Relaxed structures: Im-3m Ra(110) on Fm-3m Au(111)

4 cells of Ra(110) on 10 of Au(111), with [001] along [1-21]; the film is strained by −1.1% and −3.1% in the plane and +0.6% along its normal. The learned potential PET-MAD placed the film on the substrate, for up to three pairs of terminations. DFT then relaxed up to 6 Å on each side of the interface, with the rest of the substrate held and the rest of the film rigid, and the same atoms of each slab alone.

The interface (Au50Ra16), relaxed in r2SCAN+rVV10:
66
Lattice="0 5.0357 0 -14.5368 0 0 0 0 38.4" pbc="T T F"
Au -14.535 1.676 7.381
Au -11.628 1.676 7.381
Au -8.721 1.676 7.381
Au -5.813 1.676 7.381
Au -2.906 1.676 7.381
Au -13.082 4.194 7.381
Au -10.174 4.194 7.381
Au -7.267 4.194 7.381
Au -4.36 4.194 7.381
Au -1.452 4.194 7.381
Au -13.083 2.514 9.809
Au -10.176 2.514 9.809
Au -7.268 2.514 9.809
Au -4.361 2.514 9.809
Au -1.454 2.514 9.809
Au -11.629 5.032 9.809
Au -8.722 5.032 9.809
Au -5.814 5.032 9.809
Au -2.907 5.032 9.809
Au 0 5.032 9.809
Au -13.083 0.839 12.18
Au -10.176 0.839 12.18
Au -7.268 0.839 12.18
Au -4.361 0.839 12.18
Au -1.454 0.839 12.18
Au -11.629 3.357 12.18
Au -8.722 3.357 12.18
Au -5.815 3.357 12.18
Au -2.907 3.357 12.18
Au 0 3.357 12.18
Au -11.561 1.646 14.544
Au -2.904 1.688 14.52
Au -0.083 1.66 14.516
Au -8.705 1.755 14.522
Au -10.25 4.164 14.546
Au -7.193 4.18 14.519
Au -4.369 4.207 14.517
Au -13.107 4.271 14.524
Au -5.83 1.655 14.632
Au -1.446 4.172 14.639
Au -13.114 2.502 16.653
Au -8.707 5.028 16.655
Au -3.027 0.047 16.883
Au -4.267 2.564 16.875
Au -7.383 2.524 17.146
Au -14.447 0 17.153
Au -11.599 0.019 17.28
Au -5.894 0.027 17.334
Au -10.23 2.539 17.287
Au -1.396 2.542 17.338
Ra -9.076 0.079 19.672
Ra -12.779 2.603 19.672
Ra -1.858 0.07 19.774
Ra -5.451 2.586 19.766
Ra -12.854 0.089 23.643
Ra -9.218 2.606 23.639
Ra -5.585 0.085 23.66
Ra -1.954 2.603 23.668
Ra -9.233 0.088 27.333
Ra -1.964 0.088 27.333
Ra -12.867 2.606 27.333
Ra -5.598 2.606 27.333
Ra -12.365 0.091 31.08
Ra -5.097 0.091 31.08
Ra -8.731 2.609 31.08
Ra -1.463 2.609 31.08

The strained slab of Im-3m Ra(110) alone (Ra16), relaxed in r2SCAN+rVV10:
16
Lattice="0 5.0357 0 -14.5368 0 0 0 0 25.6" pbc="T T F"
Ra -8.83 0.101 7.167
Ra -1.559 0.098 7.177
Ra -12.466 2.614 7.163
Ra -5.194 2.614 7.175
Ra -12.96 0.093 10.916
Ra -5.692 0.092 10.924
Ra -9.327 2.609 10.919
Ra -2.056 2.61 10.919
Ra -9.334 0.081 14.69
Ra -2.066 0.081 14.69
Ra -12.969 2.599 14.69
Ra -5.7 2.599 14.69
Ra -12.467 0.085 18.437
Ra -5.199 0.085 18.437
Ra -8.833 2.603 18.437
Ra -1.565 2.603 18.437
